Relaxed structures: Ir(111) on KBr(001) (rock salt structure)

The metal film is strained to fit the substrate, and the learned potential PET-MAD placed it. DFT then relaxed the substrate's upper half and the film's two nearest planes, with the rest of the film rigid.

The substrate's slab alone (9 Br and 9 K atoms), relaxed in r2SCAN+rVV10:
18
Lattice="4.6221 0 0 0 13.8663 0 0 0 27.4575" pbc="T T F"
Br 2.312 2.307 5.5
K 0.002 4.617 5.517
Br 2.312 6.929 5.5
K 0.002 9.239 5.517
Br 2.312 11.551 5.5
K 0.002 13.861 5.517
Br 0 0 8.8
K 2.311 2.311 8.8
Br 0 4.622 8.8
K 2.311 6.933 8.8
Br 0 9.244 8.8
K 2.311 11.555 8.8
K 0.001 0.001 12.086
Br 2.306 2.309 12.097
K 0.001 4.623 12.086
Br 2.306 6.932 12.097
K 0.001 9.245 12.086
Br 2.306 11.554 12.097

The strained film alone (40 Ir atoms), relaxed in r2SCAN+rVV10:
40
Lattice="4.6221 0 0 0 13.8663 0 0 0 27.4575" pbc="T T F"
Ir 4.45 0.965 14.476
Ir 2.139 2.352 14.476
Ir 4.45 3.738 14.476
Ir 2.139 5.125 14.476
Ir 4.45 6.511 14.476
Ir 2.139 7.898 14.476
Ir 4.45 9.285 14.476
Ir 2.139 10.671 14.476
Ir 4.45 12.058 14.476
Ir 2.139 13.445 14.476
Ir 1.386 0.967 16.647
Ir 3.697 2.354 16.647
Ir 1.386 3.74 16.647
Ir 3.697 5.127 16.647
Ir 1.386 6.514 16.647
Ir 3.697 7.9 16.647
Ir 1.386 9.287 16.647
Ir 3.697 10.674 16.647
Ir 1.386 12.06 16.647
Ir 3.697 13.447 16.647
Ir 2.944 0.968 18.82
Ir 0.633 2.354 18.82
Ir 2.944 3.741 18.82
Ir 0.633 5.128 18.82
Ir 2.944 6.514 18.82
Ir 0.633 7.901 18.82
Ir 2.944 9.287 18.82
Ir 0.633 10.674 18.82
Ir 2.944 12.061 18.82
Ir 0.633 13.447 18.82
Ir 4.485 0.968 21.034
Ir 2.174 2.354 21.034
Ir 4.485 3.741 21.034
Ir 2.174 5.128 21.034
Ir 4.485 6.514 21.034
Ir 2.174 7.901 21.034
Ir 4.485 9.287 21.034
Ir 2.174 10.674 21.034
Ir 4.485 12.061 21.034
Ir 2.174 13.447 21.034
